Relaxed point defects in Te3Se2Be5 (C2)

Each is one defect in a periodic cell, named by the atoms that it adds and removes. Nearby atoms may have rearranged, and its site needn't be the most stable one. Unless it was free, the lattice is the bulk crystal's, which may come from another functional.

Li in place of one Be atom (Be49LiSe20Te30, charge -1), relaxed in r2SCAN:
100
Lattice="12.2195 5.4596 0.0017 6.1105 2.7298 -12.2024 -6.1093 10.9191 -6.1025" pbc="T T T"
Be 0.72 12.195 -16.511
Be 6.827 14.944 -16.491
Te 4.856 13.664 -15.886
Te 10.956 16.399 -15.871
Be 3.056 9.739 -15.268
Be 9.17 12.469 -15.24
Te 13.465 13.665 -14.679
Te 7.372 10.924 -14.635
Te 1.271 13.643 -14.637
Te 7.365 16.398 -14.624
Be 5.39 6.727 -14.002
Be 11.513 9.465 -13.968
Be 5.4 12.205 -14.023
Be 11.5 14.929 -14.008
Se 9.745 8.189 -13.405
Se 3.648 10.947 -13.444
Se 15.853 10.921 -13.412
Se 9.745 13.658 -13.397
Be 1.964 12.286 -12.759
Be 14.166 12.32 -12.79
Be 8.06 9.548 -12.745
Be 8.066 15.022 -12.742
Te 6.106 8.18 -12.201
Te -0.021 10.946 -12.221
Te 12.231 10.918 -12.18
Te 6.108 13.644 -12.206
Be 10.259 6.812 -11.665
Be 16.396 9.548 -11.655
Be 4.129 9.574 -11.71
Be -1.97 12.308 -11.678
Be 10.268 12.283 -11.651
Be 4.146 15.013 -11.662
Se 2.434 8.283 -11.175
Se 8.595 5.449 -11.013
Se 14.691 8.195 -10.999
Se 8.584 10.914 -11
Se 2.471 13.648 -11.003
Se 8.586 16.383 -10.998
Be 0.723 9.468 -10.455
Be 6.818 6.692 -10.405
Be 12.916 9.449 -10.367
Be 6.817 12.172 -10.407
Te 4.896 5.409 -9.799
Te 10.934 8.17 -9.777
Te 4.84 10.905 -9.779
Te 10.975 13.645 -9.771
Be 9.163 4.269 -9.159
Li 3.05 7.124 -9.153
Be 3.054 12.45 -9.157
Be 9.179 15.18 -9.162
Be 15.27 7.022 -9.15
Be 9.146 9.715 -9.146
Te 7.378 13.639 -8.55
Te 1.202 5.408 -8.511
Te 7.345 8.184 -8.533
Te 1.269 10.904 -8.54
Be 5.403 4.001 -7.93
Be -0.719 6.689 -7.902
Be 11.489 6.734 -7.892
Be 5.376 9.466 -7.864
Be -0.701 12.181 -7.913
Be 5.4 14.894 -7.914
Se 3.626 2.749 -7.311
Se 9.735 5.457 -7.306
Se -2.467 10.917 -7.319
Se 9.719 10.914 -7.3
Se 3.633 13.645 -7.309
Se 3.671 8.283 -7.133
Be 1.923 4.097 -6.649
Be 8.052 6.826 -6.647
Be 1.981 9.58 -6.599
Be 8.067 12.295 -6.641
Te 6.096 5.459 -6.104
Te 0.005 8.182 -6.112
Te 12.205 8.165 -6.076
Te 6.115 10.946 -6.103
Te 0.008 13.645 -6.11
Te 6.116 16.351 -6.13
Be -1.942 9.555 -5.569
Be 10.251 9.552 -5.556
Be 4.158 6.864 -5.509
Be 4.15 12.297 -5.549
Se 2.472 5.462 -4.892
Se -3.627 8.205 -4.907
Se 8.573 8.189 -4.898
Se 2.469 10.954 -4.862
Be 6.82 4.006 -4.308
Be 0.716 6.732 -4.305
Be 12.925 6.713 -4.289
Be 6.813 9.469 -4.319
Te 4.847 2.733 -3.671
Te -1.262 5.462 -3.673
Te 10.95 5.451 -3.664
Te 4.865 8.199 -3.617
Be 3.051 4.277 -3.053
Be 9.162 7.007 -3.046
Te 1.258 2.728 -2.435
Te 7.369 5.463 -2.432
Be 1.96 1.357 -0.551
Be 8.073 4.104 -0.541
